Relaxed crystal structures

LaNiBiH2 (P63/mmc), relaxed in r2SCAN:
{"group": "P6_3/mmc", "cell": {"a": 4.479, "c": 8.892}, "sites": [["La", "2a", 0, 0, 0], ["Ni", "2c", "1/3", "2/3", 0.25], ["Bi", "2d", "1/3", "2/3", 0.75], ["H", "4f", "1/3", "2/3", 0.0726]]}

LaAlH6 (R-3m), relaxed in r2SCAN:
{"group": "R-3m", "cell": {"a": 6.522, "c": 6.297}, "sites": [["La", "3b", 0, 0, 0.5], ["Al", "3a", 0, 0, 0], ["H", "18h", 0.1175, -0.1175, 0.1741]]}

LaOsH6 (R-3m), relaxed in r2SCAN:
{"group": "R-3m", "cell": {"a": 6.515, "c": 6.397}, "sites": [["La", "3a", 0, 0, 0], ["Os", "3b", 0, 0, 0.5], ["H", "18h", 0.1173, 0.8827, 0.6681]]}

LaCo2H6 (P6/mmm), no spin, relaxed in r2SCAN:
{"group": "P6/mmm", "cell": {"a": 4.457, "c": 4.348}, "sites": [["La", "1a", 0, 0, 0], ["Co", "2d", "1/3", "2/3", 0.5], ["H", "6i", 0.5, 0, 0.2708]]}

LaIrBeH2 (P63/mmc), relaxed in r2SCAN:
{"group": "P6_3/mmc", "cell": {"a": 4.181, "c": 8.752}, "sites": [["La", "2a", 0, 0, 0], ["Ir", "2c", "1/3", "2/3", 0.25], ["Be", "2d", "1/3", "2/3", 0.75], ["H", "4f", "1/3", "2/3", 0.0595]]}

LaIrH2 (Cmcm), relaxed in r2SCAN:
{"group": "Cmcm", "cell": {"a": 4.13, "b": 11.81, "c": 4.616}, "sites": [["La", "4c", 0, 0.1256, 0.25], ["Ir", "4c", 0, 0.4204, 0.25], ["H", "8f", 0, 0.318, 0.4994]]}

LaYIr2H4 (Amm2), relaxed in r2SCAN:
{"group": "Amm2", "cell": {"a": 4.595, "b": 3.959, "c": 11.552}, "sites": [["La", "2a", 0, 0, 0.126], ["Y", "2b", 0.5, 0, 0.8739], ["Ir", "2a", 0, 0, 0.4189], ["Ir", "2b", 0.5, 0, 0.5794], ["H", "4c", 0.2603, 0, 0.3184], ["H", "4c", 0.2616, 0, 0.6885]]}
